Relaxed structures from a DFT study of N on O's site in amorphous InGaZnO4 of low density (5.24 g/cm³)

They can include metastable forms and reference structures, such as a clean host or a free molecule. Learned potentials proposed many of the starting structures, and made any amorphous part.

A periodic cell (Ga24In24NO95Zn24, charge -1), relaxed in HSE06:
168
Lattice="13.1922 0 0 0 13.1922 0 0 0 13.1922" pbc="T T T"
O 3.582 1.705 0.084
Ga 8.214 0.745 0.444
O 9.91 6.717 0.353
O 6.114 8.267 0.385
O 11.51 2.652 0.491
O 12.248 11.689 0.482
In 11.592 0.493 0.599
O 2.704 12.421 0.614
Zn 12.871 4.01 0.841
O 7.219 5.361 0.907
O 0.543 0.75 1
Ga 9.906 3.318 1.131
O 12.854 5.978 1.276
O 8.482 2.253 1.449
Zn 7.217 11.178 1.449
O 1.397 9.746 1.556
In 0.927 11.799 1.576
Zn 4.418 6.221 1.703
O 5.363 12.093 1.672
O 3.307 4.593 1.776
O 8.356 12.696 1.799
In 4.085 0.537 2.001
O 2.711 7.289 2.045
In 10.864 6.495 2.181
Zn 1.072 2.115 2.265
Zn 5.912 8.591 2.3
O 10.298 4.483 2.494
In 1.511 5.644 2.457
O 10.968 0.379 2.627
Ga 7.463 5.865 2.615
O 4.262 9.56 2.708
O 0.466 3.85 2.818
Ga 2.554 8.954 2.81
O 5.468 1.931 2.924
O 7.208 9.887 2.894
O 2.788 1.825 2.986
Zn 7.334 2.399 2.983
O 5.794 6.694 2.974
Zn 4.078 3.32 3.071
O 8.903 6.941 3.105
O 0.101 11.874 3.445
Ga 9.268 13.135 3.373
O 3.153 12.359 3.497
O 7.261 4.281 3.555
O 11.892 7.544 3.681
In 4.892 11.24 3.717
Ga 12.296 0.147 3.899
Zn 8.322 8.686 3.957
O 0.4 1.434 4.152
O 8.666 1.459 4.274
Zn 10.098 4.574 4.402
O 1.338 6.261 4.442
O 6.125 12.768 4.408
O 1.818 9.26 4.488
O 4.146 4.383 4.64
O 9.179 11.732 4.582
Zn 5.079 6.039 4.75
Zn 11.429 9.046 4.667
In 2.284 0.528 4.77
Zn 5.46 1.277 4.944
In 0.099 3.39 4.934
Ga 12.787 6.514 4.941
O 11.907 4.951 4.964
Zn 0.776 10.834 4.968
O 11.349 0.126 5.411
Ga 7.233 4.14 5.37
O 4.261 7.647 5.404
O 7.208 8.027 5.412
O 9.691 9.102 5.366
O 5.557 10.418 5.572
In 7.327 11.547 5.571
O 3.72 1.637 5.724
In 2.273 7.645 5.72
O 8.916 4.776 5.793
O 12.249 10.273 5.836
O 6.743 2.49 5.926
Zn 10.67 11.559 5.886
Ga 5.636 8.666 6.03
Ga 8.275 1.47 6.107
Ga 3.469 3.45 6.071
O 1.413 12.306 6.081
O 1.678 3.817 6.191
O 6.347 5.523 6.193
Zn 8.105 6.528 6.223
O 0.08 7.448 6.509
O 12.45 2.732 6.767
O 7.695 13.126 6.872
In 11.413 1.092 7.228
Ga 9.308 9.045 7.153
O 9.498 2.182 7.349
O 7.994 10.381 7.437
O 4.35 3.885 7.585
Zn 12.47 9.179 7.552
O 8.962 7.335 7.73
O 2.547 7.188 7.807
O 10.459 12.423 7.755
Zn 0.638 3.461 7.859
O 5.588 8.575 7.909
Ga 1.227 12.234 7.883
Zn 5.99 4.814 7.967
Ga 0.817 6.706 8.136
O 10.669 9.639 8.26
Zn 8.541 12.303 8.338
O 13.049 0.21 8.506
O 0.363 10.671 8.566
Ga 9.172 3.402 8.724
Ga 6.816 9.679 8.731
O 2.83 12.572 8.662
O 7.742 4.573 8.763
O 0.181 5.194 8.858
O 1.799 2.834 9.235
In 4.178 7.676 9.17
O 13.077 7.935 9.162
In 11.686 11.592 9.195
In 3.689 3.799 9.498
O 10.285 4.793 9.473
O 4.976 5.701 9.485
In 8.755 6.36 9.545
O 6.027 11.083 9.554
O 3.085 9.462 9.665
Zn 2.677 1.035 9.79
In 4.009 11.342 9.762
Zn 11.866 6.197 9.869
O 7.939 8.831 9.901
O 4.4 1.901 9.981
Zn 9.88 9.303 10.136
O 9.497 2.305 10.23
In 1.077 9.275 10.192
O 8.504 12.534 10.21
Ga 13.024 0.932 10.342
O 12.447 2.675 10.466
O 10.398 7.348 10.591
O 11.43 13.183 10.595
Ga 9.688 0.573 10.845
O 11.452 10.313 10.775
In 0.828 4 10.882
O 2.726 4.787 11.03
O 5.346 7.969 10.973
N 1.403 0.504 11.143
In 10.848 3.682 11.241
Zn 6.814 12.155 11.178
O 7.705 6.253 11.4
O 4.605 12.492 11.415
In 5.702 5.633 11.464
O 12.408 5.296 11.578
In 5.169 1.601 11.822
O 1.417 7.787 11.934
In 7.229 8.956 11.931
O 0.859 10.427 11.92
O 5.201 3.716 12.073
O 9.206 9.342 12.254
O 6.897 0.667 12.39
Ga 10.397 8.011 12.372
Ga 12.229 10.381 12.412
Ga 4.546 8.033 12.638
O 9.796 0.587 12.695
O 9.479 4.112 12.692
Zn 13.114 6.827 12.697
O 6.626 10.856 12.686
Ga 1.97 0.727 12.834
O 3.55 9.533 12.823
In 3.277 4.025 12.941
Ga 8.521 5.643 12.942
O 4.287 6.245 12.936
O 1.228 3.517 12.98
O 12.013 8.592 12.985
Ga 1.743 9.207 13.031
In 4.511 11.344 13.149
